Relaxed structures: Pm-3m KMgF3(110) on Fm-3m CsF(100)

5 cells of KMgF3(110) on 6 of CsF(100), with [1-1-2] along [01-3]; the film is strained by +1.1% and −4.7% in the plane and +1.3% along its normal. The learned potential PET-MAD placed the film on the substrate, for up to three pairs of terminations. DFT then relaxed up to 6 Å on each side of the interface, with the rest of the substrate held and the rest of the film rigid, and the same atoms of each slab alone.

The interface (42 Cs, 147 F, 35 K and 35 Mg atoms), relaxed in r2SCAN+rVV10:
259
Lattice="4.2077 8.4155 0 -8.4155 8.4155 0 0 0 53.76" pbc="T T F"
Cs -0.002 0.002 6.862
Cs -4.21 4.209 6.862
Cs -0.002 4.209 6.862
Cs -4.21 8.417 6.862
Cs -0.002 8.417 6.862
Cs -4.21 12.625 6.862
F -2.109 6.312 6.973
F 2.099 6.312 6.973
F -6.317 10.52 6.973
F -2.109 10.52 6.973
F 2.099 10.52 6.973
F -2.109 14.728 6.973
F -0.001 0.008 9.806
F -4.209 4.216 9.806
F -0.001 4.216 9.806
F -4.209 8.424 9.806
F -0.001 8.424 9.806
F -4.209 12.632 9.806
Cs -2.097 2.112 9.876
Cs -6.305 6.32 9.876
Cs -2.097 6.32 9.876
Cs 2.111 6.32 9.876
Cs -6.305 10.527 9.876
Cs -2.097 10.527 9.876
Cs 0 0 12.864
F -2.104 2.104 12.864
Cs -4.208 4.208 12.864
Cs 0 4.208 12.864
F -6.312 6.312 12.864
F -2.104 6.312 12.864
F 2.104 6.312 12.864
Cs -4.208 8.415 12.864
Cs 0 8.416 12.864
F -6.312 10.519 12.864
F -2.104 10.519 12.864
Cs -4.208 12.623 12.864
F 0 0 15.84
Cs -2.104 2.104 15.84
F -4.208 4.208 15.84
F 0 4.208 15.84
Cs -6.312 6.312 15.84
Cs -2.104 6.312 15.84
Cs 2.104 6.312 15.84
F -4.208 8.415 15.84
F 0 8.416 15.84
Cs -6.312 10.519 15.84
Cs -2.104 10.519 15.84
F -4.208 12.623 15.84
Cs 0 0 18.815
F -2.104 2.104 18.815
Cs -4.208 4.208 18.815
Cs 0 4.208 18.815
F -6.312 6.312 18.815
F -2.104 6.312 18.815
F 2.104 6.312 18.815
Cs -4.208 8.415 18.815
Cs 0 8.416 18.815
F -6.312 10.519 18.815
F -2.104 10.519 18.815
Cs -4.208 12.623 18.815
F 0.001 0.047 21.731
Cs -2.075 2.137 21.713
Cs 2.134 6.248 21.746
Cs -2.109 6.405 21.747
Cs -6.253 6.298 21.817
F -4.259 8.491 21.831
Cs -2.051 10.517 21.776
F -4.111 4.206 21.852
F -0.079 4.223 21.856
F 0.137 8.446 21.866
Cs -6.318 10.598 21.881
F -4.135 12.606 21.859
F 2.265 6.209 24.54
F -2.095 6.652 24.527
F -1.835 10.507 24.562
F -6.211 6.322 24.741
Cs -4.144 16.668 24.666
Cs 0.063 8.391 24.842
F -6.516 10.721 24.827
Cs -4.221 8.587 24.871
Cs -4.02 12.519 24.891
Cs -4.112 4.39 24.997
Cs -0.041 4.593 24.96
F -1.074 2.712 27.01
F -2.197 5.341 27.334
F -4.497 10.354 27.348
F 1.24 7.159 27.424
F -7.956 8.525 27.367
K -6.979 10.785 27.414
F -1.359 12.074 27.46
F 0.38 4.724 28.359
F -5.484 7.922 28.39
F -2.165 9.554 28.417
F -4.658 14.652 28.413
Mg -1.451 3.951 28.453
K 2.437 9.145 28.519
K -1.022 7.216 28.602
K -4.328 5.567 28.664
Mg 1.885 5.853 28.669
Mg -7.338 7.421 28.719
Mg -4.029 9.136 28.719
Mg -0.741 10.802 28.735
F 1.024 11.471 28.686
K -3.566 12.342 28.685
F -0.774 2.741 29.973
F -3.352 7.762 30.003
F -0.014 9.415 29.974
F -5.87 12.851 29.964
F -2.464 14.483 29.988
F -2.013 5.225 30.062
F 1.324 6.929 30.147
F -7.954 8.542 30.142
F -4.542 10.292 30.146
F -1.346 11.898 30.187
Mg -0.187 1.507 31.428
K -3.098 3.156 31.447
K 0.229 4.801 31.442
F -4.393 5.657 31.436
F 2.321 9.094 31.444
Mg -2.703 6.502 31.455
F -1.04 7.383 31.475
K -5.664 8.23 31.532
Mg 0.646 8.233 31.471
F -6.914 10.724 31.54
Mg -5.274 11.606 31.452
F -3.605 12.485 31.492
Mg -1.89 13.266 31.508
K -4.831 14.948 31.535
K -2.298 9.853 31.562
F -0.836 2.759 32.879
F -2.094 5.276 32.9
F 1.272 6.982 32.913
F -3.366 7.786 32.88
F -8 8.642 32.906
F 0.006 9.502 32.877
F -4.602 10.342 32.908
F -1.266 12.022 32.927
F -5.894 12.869 32.88
F -2.499 14.555 32.886
F -3.145 3.174 34.321
Mg -1.462 4.016 34.321
F 0.222 4.857 34.321
K -4.407 5.699 34.321
Mg 1.905 5.699 34.321
Mg -7.352 7.382 34.321
K -1.041 7.382 34.321
F -5.669 8.223 34.321
Mg -3.986 9.065 34.321
K 2.325 9.065 34.321
F -2.303 9.906 34.321
K -6.931 10.748 34.321
Mg -0.62 10.748 34.321
K -3.565 12.431 34.321
F -4.828 14.956 34.321
F -0.83 2.753 35.735
F -2.093 5.278 35.735
F 1.274 6.961 35.735
F -3.355 7.803 35.735
F -7.983 8.644 35.735
F 0.011 9.486 35.735
F -4.617 10.327 35.735
F -1.251 12.01 35.735
F -5.88 12.852 35.735
F -2.513 14.535 35.735
Mg -0.199 1.491 37.149
K -3.145 3.174 37.149
K 0.222 4.857 37.149
F -4.407 5.699 37.149
Mg -2.724 6.54 37.149
F -1.041 7.382 37.149
K -5.669 8.223 37.149
Mg 0.642 8.223 37.149
F 2.325 9.065 37.149
K -2.303 9.906 37.149
F -6.931 10.748 37.149
Mg -5.248 11.59 37.149
F -3.565 12.431 37.149
Mg -1.882 13.273 37.149
K -4.828 14.956 37.149
F -0.83 2.753 38.564
F -2.093 5.278 38.564
F 1.274 6.961 38.564
F -3.355 7.803 38.564
F -7.983 8.644 38.564
F 0.011 9.486 38.564
F -4.617 10.327 38.564
F -1.251 12.01 38.564
F -5.88 12.852 38.564
F -2.513 14.535 38.564
F -3.145 3.174 39.978
Mg -1.462 4.016 39.978
F 0.222 4.857 39.978
K -4.407 5.699 39.978
Mg 1.905 5.699 39.978
Mg -7.352 7.382 39.978
K -1.041 7.382 39.978
F -5.669 8.223 39.978
Mg -3.986 9.065 39.978
K 2.325 9.065 39.978
F -2.303 9.906 39.978
K -6.931 10.748 39.978
Mg -0.62 10.748 39.978
K -3.565 12.431 39.978
F -4.828 14.956 39.978
F -0.83 2.753 41.393
F -2.093 5.278 41.393
F 1.274 6.961 41.393
F -3.355 7.803 41.393
F -7.983 8.644 41.393
F 0.011 9.486 41.393
F -4.617 10.327 41.393
F -1.251 12.01 41.393
F -5.88 12.852 41.393
F -2.513 14.535 41.393
Mg -0.198 1.49 42.824
K -3.128 3.143 42.797
K 0.238 4.826 42.797
F -4.41 5.706 42.822
Mg -2.723 6.539 42.824
F -1.044 7.389 42.822
K -5.652 8.192 42.797
Mg 0.643 8.222 42.824
F 2.322 9.072 42.822
K -2.286 9.875 42.797
F -6.935 10.755 42.822
Mg -5.247 11.588 42.824
F -3.569 12.439 42.822
Mg -1.881 13.272 42.824
K -4.811 14.924 42.797
F -2.061 5.213 44.143
F 1.306 6.896 44.143
F -7.951 8.579 44.143
F -4.585 10.262 44.143
F -1.219 11.945 44.143
F -0.809 2.707 44.316
F -3.333 7.756 44.316
F 0.033 9.44 44.316
F -5.858 12.806 44.316
F -2.492 14.489 44.316
Mg -1.497 4.088 45.609
Mg 1.869 5.771 45.609
Mg -7.388 7.454 45.609
Mg -4.022 9.137 45.609
Mg -0.656 10.82 45.609
F 0.359 4.582 45.816
K -4.368 5.622 45.807
K -1.002 7.306 45.807
F -5.532 7.949 45.816
K 2.364 8.989 45.807
F -2.166 9.632 45.816
K -6.893 10.672 45.807
F 1.2 11.315 45.816
K -3.527 12.355 45.807
F -4.691 14.681 45.816
F -2.122 5.334 46.857
F 1.244 7.017 46.857
F -8.013 8.7 46.857
F -4.646 10.383 46.857
F -1.28 12.066 46.857

The strained slab of Pm-3m KMgF3(110) alone (105 F, 35 K and 35 Mg atoms), relaxed in r2SCAN+rVV10:
175
Lattice="4.2077 8.4155 0 -8.4155 8.4155 0 0 0 33.6" pbc="T T F"
F -2.082 5.362 7.099
F 1.284 7.045 7.099
F -7.973 8.728 7.099
F -4.607 10.412 7.1
F -1.24 12.094 7.099
K -4.335 5.659 8.106
K -0.969 7.343 8.105
K 2.397 9.026 8.104
K -6.859 10.708 8.106
K -3.493 12.393 8.104
F 0.385 4.636 8.164
F -5.506 8.002 8.165
F -2.14 9.685 8.164
F 1.226 11.369 8.165
F -4.665 14.734 8.163
Mg -1.463 4.125 8.351
Mg 1.903 5.808 8.351
Mg -7.354 7.491 8.351
Mg -3.988 9.174 8.352
Mg -0.622 10.857 8.352
F -0.766 2.731 9.62
F -3.291 7.78 9.62
F 0.075 9.463 9.62
F -5.816 12.829 9.62
F -2.45 14.512 9.62
F -2.02 5.24 9.822
F 1.346 6.923 9.822
F -7.912 8.606 9.822
F -4.545 10.289 9.822
F -1.179 11.972 9.822
Mg -0.163 1.524 11.122
F -4.375 5.742 11.135
Mg -2.688 6.574 11.122
F -1.009 7.425 11.136
Mg 0.679 8.257 11.122
F 2.357 9.108 11.136
F -6.9 10.79 11.135
Mg -5.212 11.623 11.122
F -3.534 12.474 11.136
Mg -1.846 13.306 11.122
K -3.094 3.18 11.162
K 0.271 4.864 11.163
K -5.619 8.23 11.162
K -2.253 9.913 11.163
K -4.777 14.962 11.163
F -0.8 2.8 12.538
F -3.325 7.849 12.538
F 0.041 9.532 12.538
F -5.85 12.898 12.538
F -2.483 14.582 12.538
F -2.064 5.326 12.577
F 1.303 7.01 12.577
F -7.955 8.693 12.577
F -4.588 10.376 12.577
F -1.222 12.059 12.577
F -3.11 3.211 13.978
Mg -1.426 4.053 13.978
F 0.257 4.894 13.978
K -4.372 5.736 13.978
Mg 1.94 5.736 13.978
Mg -7.317 7.419 13.978
K -1.006 7.419 13.978
F -5.634 8.261 13.978
Mg -3.951 9.102 13.978
K 2.361 9.102 13.978
F -2.268 9.944 13.978
K -6.896 10.785 13.978
Mg -0.585 10.785 13.978
K -3.53 12.468 13.978
F -4.793 14.993 13.978
F -0.795 2.791 15.392
F -2.058 5.315 15.392
F 1.309 6.998 15.392
F -3.32 7.84 15.392
F -7.949 8.681 15.392
F 0.046 9.523 15.392
F -4.582 10.364 15.392
F -1.216 12.048 15.392
F -5.845 12.889 15.392
F -2.478 14.572 15.392
Mg -0.164 1.528 16.807
K -3.11 3.211 16.807
K 0.257 4.894 16.807
F -4.372 5.736 16.807
Mg -2.689 6.577 16.807
F -1.006 7.419 16.807
K -5.634 8.261 16.807
Mg 0.677 8.261 16.807
F 2.361 9.102 16.807
K -2.268 9.944 16.807
F -6.896 10.785 16.807
Mg -5.213 11.627 16.807
F -3.53 12.468 16.807
Mg -1.847 13.31 16.807
K -4.793 14.993 16.807
F -0.795 2.791 18.221
F -2.058 5.315 18.221
F 1.309 6.998 18.221
F -3.32 7.84 18.221
F -7.949 8.681 18.221
F 0.046 9.523 18.221
F -4.582 10.364 18.221
F -1.216 12.048 18.221
F -5.845 12.889 18.221
F -2.478 14.572 18.221
F -3.11 3.211 19.636
Mg -1.426 4.053 19.636
F 0.257 4.894 19.636
K -4.372 5.736 19.636
Mg 1.94 5.736 19.636
Mg -7.317 7.419 19.636
K -1.006 7.419 19.636
F -5.634 8.261 19.636
Mg -3.951 9.102 19.636
K 2.361 9.102 19.636
F -2.268 9.944 19.636
K -6.896 10.785 19.636
Mg -0.585 10.785 19.636
K -3.53 12.468 19.636
F -4.793 14.993 19.636
F -0.795 2.791 21.05
F -2.058 5.315 21.05
F 1.309 6.998 21.05
F -3.32 7.84 21.05
F -7.949 8.681 21.05
F 0.046 9.523 21.05
F -4.582 10.364 21.05
F -1.216 12.048 21.05
F -5.845 12.889 21.05
F -2.478 14.572 21.05
Mg -0.163 1.527 22.482
K -3.093 3.18 22.454
K 0.273 4.863 22.454
F -4.375 5.744 22.479
Mg -2.688 6.576 22.482
F -1.009 7.427 22.479
K -5.617 8.229 22.454
Mg 0.678 8.259 22.482
F 2.357 9.11 22.479
K -2.251 9.912 22.454
F -6.9 10.793 22.479
Mg -5.212 11.626 22.482
F -3.534 12.476 22.479
Mg -1.846 13.309 22.482
K -4.776 14.961 22.454
F -2.026 5.25 23.801
F 1.34 6.933 23.801
F -7.917 8.616 23.801
F -4.55 10.3 23.801
F -1.184 11.983 23.801
F -0.774 2.744 23.974
F -3.298 7.794 23.974
F 0.068 9.477 23.974
F -5.823 12.843 23.974
F -2.457 14.526 23.974
Mg -1.462 4.125 25.267
Mg 1.904 5.809 25.267
Mg -7.353 7.492 25.267
Mg -3.987 9.175 25.267
Mg -0.621 10.858 25.267
F 0.394 4.62 25.473
K -4.333 5.66 25.465
K -0.967 7.343 25.465
F -5.497 7.986 25.473
K 2.399 9.026 25.465
F -2.131 9.669 25.473
K -6.858 10.709 25.465
F 1.235 11.352 25.473
K -3.492 12.392 25.465
F -4.655 14.718 25.473
F -2.087 5.371 26.514
F 1.279 7.054 26.514
F -7.978 8.737 26.514
F -4.611 10.421 26.514
F -1.245 12.104 26.514
